Relaxed structures: Im-3m W(100) on Pmmn Cu3Sn(001)

7 cells of W(100) on 3 of Cu3Sn(001), with [01-2] along [110]; the film is strained by +3.1% and −2.6% in the plane and +0.1% along its normal. The learned potential PET-MAD placed the film on the substrate, for up to three pairs of terminations. DFT then relaxed up to 6 Å on each side of the interface, with the rest of the substrate held and the rest of the film rigid, and the same atoms of each slab alone.

The interface (Cu54Sn18W56), relaxed in r2SCAN+rVV10:
128
Lattice="4.282 5.4595 0 -8.5639 5.4595 0 0 0 40.32" pbc="T T F"
Sn -6.424 5.46 7.452
Sn -2.142 5.46 7.452
Sn 2.14 5.46 7.452
Cu -2.141 2.728 7.855
Cu 2.141 2.729 7.855
Cu -2.141 8.188 7.855
Cu 0.002 1.388 8.375
Cu -4.282 4.071 8.378
Cu 0 4.071 8.378
Cu -4.28 6.847 8.375
Cu 0.002 6.847 8.375
Cu -4.282 9.53 8.378
Cu -6.423 4.147 9.899
Cu -2.141 4.147 9.899
Cu 2.141 4.147 9.899
Cu -6.423 6.771 9.899
Cu -2.141 6.771 9.899
Cu 2.141 6.772 9.899
Cu -0.001 0.001 10.52
Cu -4.283 5.46 10.52
Cu -0.001 5.46 10.52
Sn -4.28 2.73 10.754
Sn 0.002 2.73 10.754
Sn -4.28 8.189 10.754
Sn -6.423 5.459 12.258
Sn -2.141 5.46 12.258
Sn 2.141 5.46 12.258
Cu -2.141 2.73 12.443
Cu 2.141 2.73 12.443
Cu -2.141 8.189 12.443
Cu 0 1.378 13.136
Cu -4.282 4.081 13.136
Cu 0 4.081 13.136
Cu -4.282 6.838 13.136
Cu 0 6.838 13.136
Cu -4.282 9.541 13.136
Cu -6.423 4.108 14.621
Cu -2.141 4.108 14.621
Cu 2.141 4.108 14.621
Cu -6.423 6.811 14.621
Cu -2.141 6.811 14.621
Cu 2.141 6.811 14.621
Cu -0.034 5.439 15.243
Cu -4.273 5.453 15.176
Cu -4.281 10.914 15.326
Sn 0.009 2.723 15.408
Sn -4.224 8.175 15.542
Sn -0.048 8.152 15.589
Cu 2.186 2.82 16.944
Cu -2.056 2.773 16.996
Sn -6.185 5.536 17.038
Sn -2.36 5.484 17.037
Sn 2.005 5.549 17.004
Cu -2.231 8.224 17.341
Cu -0.011 4.075 17.742
Cu -4.313 9.739 17.676
Cu -0.045 1.492 17.768
Cu -4.147 3.088 18.168
Cu -4.2 7.587 18.932
Cu -1.2 6.686 19.034
Cu -2.313 1.504 19.201
Cu 1.612 2.771 19.245
Cu -4.641 5.161 19.244
Cu -2.016 4.055 19.253
Cu -7.343 5.717 19.371
Sn 0.284 5.025 20.249
Sn -2.081 8.857 20.219
Sn 3.372 4.419 20.256
Cu -0.331 2.055 20.541
Cu -3.597 2.93 20.64
Cu -2.907 5.966 20.66
Cu -5.733 6.763 20.735
W -1.614 3.953 22.033
W 2.082 6.343 22.005
W 1.51 3.196 22.067
W -4.668 4.776 22.094
W -7.659 5.538 22.061
W -0.957 7.017 22.072
W -3.976 7.909 22.104
W -0.349 2.025 23.511
W -3.413 2.802 23.536
W 3.331 4.37 23.548
W 0.257 5.135 23.531
W -2.81 5.922 23.552
W -5.848 6.717 23.562
W -2.17 9.041 23.58
W -1.571 3.963 25.146
W 2.096 6.315 25.142
W 1.49 3.192 25.161
W -4.629 4.751 25.178
W -7.691 5.544 25.164
W -0.954 7.077 25.168
W -4.009 7.874 25.185
W -0.349 2.023 26.699
W -3.403 2.798 26.708
W 3.325 4.362 26.713
W 0.268 5.14 26.707
W -2.794 5.921 26.715
W -5.855 6.705 26.712
W -2.177 9.041 26.721
W 1.489 3.191 28.313
W -1.569 3.971 28.313
W -4.628 4.751 28.313
W -7.687 5.531 28.313
W 2.101 6.311 28.313
W -0.958 7.091 28.313
W -4.016 7.87 28.313
W -0.346 2.021 29.856
W -3.404 2.801 29.856
W 3.325 4.361 29.856
W 0.266 5.141 29.856
W -2.792 5.921 29.856
W -5.851 6.701 29.856
W -2.181 9.04 29.856
W 1.491 3.191 31.506
W -1.567 3.971 31.506
W -4.626 4.751 31.506
W -7.684 5.531 31.506
W 2.103 6.311 31.506
W -0.956 7.091 31.506
W -4.014 7.87 31.506
W -0.338 2.018 32.902
W -3.397 2.798 32.902
W 3.332 4.358 32.902
W 0.274 5.137 32.902
W -2.785 5.917 32.902
W -5.844 6.697 32.902
W -2.173 9.037 32.902

The strained slab of Im-3m W(100) alone (W56), relaxed in r2SCAN+rVV10:
56
Lattice="4.282 5.4595 0 -8.5639 5.4595 0 0 0 24" pbc="T T F"
W 1.751 3.08 6.585
W -1.643 4.135 6.607
W -4.415 4.561 6.578
W -7.825 5.788 6.587
W 2.135 6.032 6.59
W -1.128 7.334 6.583
W -4.058 7.574 6.557
W -0.358 2.047 8.034
W -3.374 2.746 8.038
W 0.26 5.116 8.05
W -2.216 9.066 8.034
W 3.36 4.343 8.058
W -2.777 5.907 8.083
W -5.854 6.656 8.077
W -4.623 4.715 9.649
W 1.499 3.176 9.66
W -1.57 3.958 9.687
W -7.688 5.533 9.676
W 2.103 6.289 9.668
W -0.96 7.09 9.651
W -4.008 7.851 9.685
W -0.344 2.006 11.222
W -3.398 2.783 11.226
W 3.332 4.344 11.227
W 0.274 5.123 11.232
W -2.784 5.902 11.23
W -5.845 6.679 11.237
W -2.18 9.027 11.224
W 1.491 3.177 12.828
W -1.568 3.957 12.828
W -4.626 4.737 12.828
W -7.685 5.517 12.828
W 2.102 6.297 12.828
W -0.956 7.077 12.828
W -4.015 7.856 12.828
W -0.344 2.007 14.371
W -3.402 2.787 14.371
W 3.326 4.347 14.371
W 0.268 5.127 14.371
W -2.791 5.907 14.371
W -5.849 6.687 14.371
W -2.179 9.026 14.371
W 1.493 3.177 16.021
W -1.566 3.957 16.021
W -4.624 4.737 16.021
W -7.683 5.517 16.021
W 2.105 6.297 16.021
W -0.954 7.077 16.021
W -4.013 7.856 16.021
W -0.336 2.004 17.417
W -3.395 2.784 17.417
W 3.334 4.344 17.417
W 0.275 5.123 17.417
W -2.783 5.903 17.417
W -5.842 6.683 17.417
W -2.172 9.023 17.417
